Relaxed structures: Fdd2 Ag2O3(010) on Pm-3m BaSnO3(110)

4 cells of Ag2O3(010) on 3 of BaSnO3(110), with [001] along [1-11]; the film is strained by −1.4% and −3.6% in the plane and +2.1% along its normal. The learned potential PET-MAD placed the film on the substrate, for up to three pairs of terminations. DFT then relaxed up to 6 Å on each side of the interface, with the rest of the substrate held and the rest of the film rigid, and the same atoms of each slab alone.

The interface (56 Ag, 21 Ba, 147 O and 21 Sn atoms), relaxed in r2SCAN+rVV10:
245
Lattice="4.1233 5.8312 0 -8.2465 5.8312 0 0 0 57.6" pbc="T T F"
O -6.184 4.471 7.28
O -2.061 4.47 7.28
O 2.063 4.471 7.28
Ba -4.122 5.684 8.288
Ba 0.001 5.684 8.288
Ba -4.122 11.515 8.288
O 0.001 2.621 8.432
O -4.122 8.452 8.432
O 0.001 8.452 8.432
Sn -2.06 2.974 8.529
Sn 2.063 2.974 8.529
Sn -2.06 8.805 8.529
O -6.185 7.136 9.728
O -2.061 7.136 9.728
O 2.062 7.136 9.728
O -2.065 4.23 10.1
O 2.058 4.23 10.1
O -2.065 10.061 10.1
O -0.001 0.017 11.359
Ba -0.002 2.889 11.41
Sn -6.185 5.826 11.363
O -4.124 5.848 11.359
Sn -2.062 5.826 11.363
O -0.001 5.848 11.359
Sn 2.061 5.826 11.363
Ba -4.126 8.72 11.41
Ba -0.003 8.72 11.41
O -2.062 1.458 12.832
O -6.185 4.373 12.832
O -2.062 4.373 12.832
O 2.062 4.373 12.832
O -6.185 7.289 12.832
O -2.062 7.289 12.832
Ba 0 0 14.29
O -4.123 2.916 14.29
Sn -2.062 2.916 14.29
O 0 2.916 14.29
Sn 2.062 2.916 14.29
Ba -4.123 5.831 14.29
Ba 0 5.831 14.29
O -4.123 8.747 14.29
Sn -2.062 8.747 14.29
O -2.062 1.458 15.748
O -6.185 4.373 15.748
O -2.062 4.373 15.748
O 2.062 4.373 15.748
O -6.185 7.289 15.748
O -2.062 7.289 15.748
O 0 0 17.206
Ba -4.123 2.916 17.206
Ba 0 2.916 17.206
Sn -6.185 5.831 17.206
O -4.123 5.831 17.206
Sn -2.062 5.831 17.206
O 0 5.831 17.206
Sn 2.062 5.831 17.206
Ba -4.123 8.747 17.206
O -2.062 1.458 18.663
O -6.185 4.373 18.663
O -2.062 4.373 18.663
O 2.062 4.373 18.663
O -6.185 7.289 18.663
O -2.062 7.289 18.663
Ba 0 0 20.121
O -4.123 2.916 20.121
Sn -2.062 2.916 20.121
O 0 2.916 20.121
Sn 2.062 2.916 20.121
Ba -4.123 5.831 20.121
Ba 0 5.831 20.121
O -4.123 8.747 20.121
Sn -2.062 8.747 20.121
O -2.062 1.458 21.579
O -6.185 4.373 21.579
O -2.062 4.373 21.579
O 2.062 4.373 21.579
O -6.185 7.289 21.579
O -2.062 7.289 21.579
Ba -0.032 2.896 23.02
Sn -6.185 5.804 23.047
O 0.007 5.788 23.017
Sn 2.067 5.841 23.024
O 4.113 5.828 23.035
O -4.111 5.883 23.02
Ba -4.072 8.74 22.978
Sn -2.058 5.835 23.057
Ba -0.003 8.726 23.055
O -1.946 10.053 24.332
O -2.11 4.296 24.448
O 2.049 4.427 24.519
O -6.253 7.192 24.536
O 1.99 7.291 24.546
O -1.9 7.197 24.642
O -4.068 8.511 25.596
Sn -6.15 8.711 25.794
O 0.058 2.864 25.864
Ba -4.001 5.814 25.933
Ba 0.007 5.79 25.895
Sn -2.066 2.941 26.017
Sn -2.11 8.903 26.046
Ba 3.832 5.872 26.128
O -0.062 8.623 26.216
O -6.339 5.038 26.764
O -1.949 4.631 27.134
O -5.588 9.578 27.454
O -1.827 1.633 27.602
O -2.624 8.396 28.076
O 0.525 4.885 28.47
O -4.469 5.689 28.454
Ag -6.351 5.27 28.743
Ag 0.641 7.19 28.722
Ag -4.596 8.373 28.753
Ag -1.272 4.076 28.913
O -4.179 11.206 29.041
O -3.074 3.53 29.52
O -6.401 8.238 29.534
O -1.043 6.672 29.567
Ag -0.344 1.3 29.893
Ag 1.677 4.336 30.038
Ag -1.582 8.462 30.026
Ag -3.481 5.463 30.098
O -3.851 7.454 30.433
O -0.621 3.181 30.591
O -5.942 4.579 30.572
O 1.576 6.24 30.58
O -0.234 8.306 31.625
O -5.336 9.734 31.606
O -2.222 5.32 31.672
O -7.393 6.775 31.651
Ag -1.903 3.397 32.147
Ag 0.194 6.392 32.112
Ag -5.034 7.779 32.075
Ag -2.984 10.692 32.141
O 0.502 4.564 32.724
O -4.666 5.969 32.716
O -1.581 1.591 32.8
O -2.641 8.866 32.753
Ag 2.326 4.794 33.342
Ag -0.794 9.168 33.346
Ag 0.264 1.864 33.355
Ag -2.836 6.253 33.351
O -2.97 3.684 33.818
O -0.909 6.6 33.818
O -6.063 8.057 33.818
O -4.001 10.973 33.818
O -0.394 2.955 34.943
O -5.548 4.413 34.943
O 1.667 5.87 34.943
O -3.487 7.328 34.943
Ag -2.34 2.585 35.409
Ag -0.278 5.5 35.409
Ag -5.432 6.958 35.409
Ag -3.371 9.874 35.409
O -2.119 5.203 36.028
O -7.274 6.661 36.028
O -0.058 8.118 36.028
O -5.212 9.576 36.028
Ag 0.636 2.655 36.653
Ag -4.518 4.113 36.653
Ag 2.698 5.571 36.653
Ag -2.456 7.029 36.653
O -1.706 1.692 37.114
O 0.356 4.608 37.114
O -4.798 6.065 37.114
O -2.736 8.981 37.114
O -3.249 3.88 38.234
O -1.187 6.796 38.234
O -6.341 8.253 38.234
O -4.28 11.169 38.234
Ag -0.908 4.842 38.698
Ag -6.062 6.3 38.698
Ag 1.153 7.757 38.698
Ag -4.001 9.215 38.698
O -0.577 3.015 39.328
O -5.731 4.473 39.328
O 1.484 5.931 39.328
O -3.67 7.388 39.328
Ag 1.268 3.312 39.939
Ag -3.886 4.77 39.939
Ag 3.329 6.228 39.939
Ag -1.825 7.686 39.939
O -1.939 5.142 40.405
O -7.094 6.6 40.405
O 0.122 8.057 40.405
O -5.032 9.515 40.405
O -1.425 1.497 41.529
O 0.637 4.413 41.529
O -4.517 5.87 41.529
O -2.456 8.786 41.529
Ag -1.309 4.042 41.996
Ag -6.463 5.5 41.996
Ag 0.753 6.958 41.996
Ag -4.401 8.416 41.996
O -3.15 3.745 42.614
O -1.089 6.661 42.614
O -6.243 8.118 42.614
O -4.181 11.034 42.614
Ag -0.395 1.197 43.239
Ag 1.667 4.113 43.239
Ag -3.487 5.571 43.239
Ag -1.426 8.486 43.239
O -0.675 3.15 43.7
O -5.829 4.608 43.7
O 1.387 6.065 43.7
O -3.767 7.523 43.7
O -2.218 5.338 44.821
O -7.372 6.796 44.821
O -0.157 8.253 44.821
O -5.311 9.711 44.821
Ag -1.932 3.394 45.297
Ag 0.129 6.309 45.297
Ag -5.025 7.767 45.297
Ag -2.963 10.683 45.297
O -1.58 1.566 45.886
O 0.481 4.481 45.886
O -4.673 5.939 45.886
O -2.611 8.855 45.886
Ag 0.253 1.869 46.53
Ag 2.315 4.785 46.53
Ag -2.839 6.243 46.53
Ag -0.778 9.158 46.53
O -2.966 3.674 47.029
O -0.905 6.59 47.029
O -6.059 8.048 47.029
O -3.997 10.963 47.029
O -0.358 3.025 48.04
O -5.512 4.483 48.04
O 1.704 5.94 48.04
O -3.451 7.398 48.04
Ag -2.213 2.635 48.661
Ag -0.152 5.55 48.661
Ag -5.306 7.008 48.661
Ag -3.244 9.924 48.661
O -1.967 5.315 49.529
O -7.121 6.772 49.529
O 0.095 8.23 49.529
O -5.059 9.688 49.529
Ag 0.913 2.88 49.841
Ag -4.241 4.338 49.841
Ag 2.974 5.796 49.841
Ag -2.18 7.253 49.841
O -1.317 1.892 50.272
O 0.745 4.808 50.272
O -4.409 6.266 50.272
O -2.348 9.181 50.272

The strained slab of Fdd2 Ag2O3(010) alone (56 Ag and 84 O atoms), relaxed in r2SCAN+rVV10:
140
Lattice="4.1233 5.8312 0 -8.2465 5.8312 0 0 0 35.84" pbc="T T F"
O -1.36 1.848 7.019
O 0.7 4.756 7.016
O -4.448 6.229 7.017
O -2.384 9.154 7.018
Ag -1.165 4.297 7.453
Ag -6.314 5.761 7.451
Ag 0.898 7.215 7.454
Ag -4.25 8.679 7.453
O -3.039 3.882 7.839
O -0.976 6.797 7.839
O -6.122 8.247 7.843
O -4.063 11.166 7.837
Ag -0.325 1.329 8.613
Ag 1.736 4.244 8.612
Ag -3.416 5.709 8.614
Ag -1.354 8.625 8.614
O -0.575 3.201 9.226
O -5.726 4.663 9.228
O 1.485 6.116 9.224
O -3.665 7.579 9.228
O -2.205 5.344 10.227
O -7.359 6.802 10.226
O -0.144 8.259 10.226
O -5.297 9.719 10.225
Ag -1.866 3.426 10.743
Ag 0.195 6.342 10.742
Ag -4.957 7.801 10.743
Ag -2.895 10.716 10.744
O -1.538 1.612 11.379
O 0.524 4.528 11.378
O -4.63 5.988 11.382
O -2.568 8.903 11.382
Ag 0.302 1.881 11.952
Ag 2.364 4.797 11.951
Ag -2.79 6.254 11.953
Ag -0.728 9.17 11.953
O -2.931 3.69 12.427
O -0.869 6.605 12.427
O -6.023 8.063 12.427
O -3.962 10.979 12.427
O -0.354 2.96 13.551
O -5.509 4.418 13.551
O 1.707 5.876 13.551
O -3.447 7.334 13.551
Ag -2.3 2.59 14.018
Ag -0.239 5.506 14.018
Ag -5.393 6.964 14.018
Ag -3.331 9.879 14.018
O -2.08 5.208 14.636
O -7.234 6.666 14.636
O -0.018 8.124 14.636
O -5.172 9.582 14.636
Ag 0.676 2.661 15.261
Ag -4.478 4.119 15.261
Ag 2.737 5.576 15.261
Ag -2.417 7.034 15.261
O -1.666 1.698 15.722
O 0.396 4.613 15.722
O -4.758 6.071 15.722
O -2.697 8.987 15.722
O -3.209 3.886 16.843
O -1.148 6.801 16.843
O -6.302 8.259 16.843
O -4.24 11.175 16.843
Ag -0.869 4.847 17.307
Ag -6.023 6.305 17.307
Ag 1.193 7.763 17.307
Ag -3.961 9.221 17.307
O -0.537 3.021 17.936
O -5.692 4.479 17.936
O 1.524 5.936 17.936
O -3.63 7.394 17.936
Ag 1.307 3.318 18.548
Ag -3.847 4.776 18.548
Ag 3.369 6.234 18.548
Ag -1.785 7.691 18.548
O -1.9 5.147 19.013
O -7.054 6.605 19.013
O 0.162 8.063 19.013
O -4.992 9.521 19.013
O -1.385 1.503 20.138
O 0.676 4.418 20.138
O -4.478 5.876 20.138
O -2.416 8.792 20.138
Ag -1.269 4.048 20.605
Ag -6.423 5.506 20.605
Ag 0.792 6.964 20.605
Ag -4.362 8.421 20.605
O -3.111 3.751 21.223
O -1.049 6.666 21.223
O -6.203 8.124 21.223
O -4.142 11.04 21.223
Ag -0.355 1.203 21.848
Ag 1.706 4.119 21.848
Ag -3.448 5.576 21.848
Ag -1.386 8.492 21.848
O -0.635 3.155 22.309
O -5.789 4.613 22.309
O 1.426 6.071 22.309
O -3.728 7.529 22.309
O -2.179 5.343 23.429
O -7.333 6.801 23.429
O -0.117 8.259 23.429
O -5.271 9.717 23.429
Ag -1.893 3.4 23.906
Ag 0.169 6.315 23.906
Ag -4.985 7.773 23.906
Ag -2.923 10.688 23.906
O -1.541 1.571 24.495
O 0.521 4.487 24.495
O -4.633 5.945 24.495
O -2.571 8.861 24.495
Ag 0.293 1.875 25.139
Ag 2.355 4.791 25.139
Ag -2.799 6.248 25.139
Ag -0.738 9.164 25.139
O -2.927 3.68 25.638
O -0.865 6.596 25.638
O -6.019 8.053 25.638
O -3.957 10.969 25.638
O -0.318 3.03 26.649
O -5.473 4.488 26.649
O 1.743 5.946 26.649
O -3.411 7.404 26.649
Ag -2.174 2.64 27.27
Ag -0.112 5.556 27.27
Ag -5.266 7.014 27.27
Ag -3.205 9.929 27.27
O -1.927 5.32 28.137
O -7.081 6.778 28.137
O 0.135 8.236 28.137
O -5.02 9.694 28.137
Ag 0.952 2.886 28.45
Ag -4.202 4.343 28.45
Ag 3.014 5.801 28.45
Ag -2.14 7.259 28.45
O -1.277 1.898 28.881
O 0.784 4.813 28.881
O -4.37 6.271 28.881
O -2.308 9.187 28.881
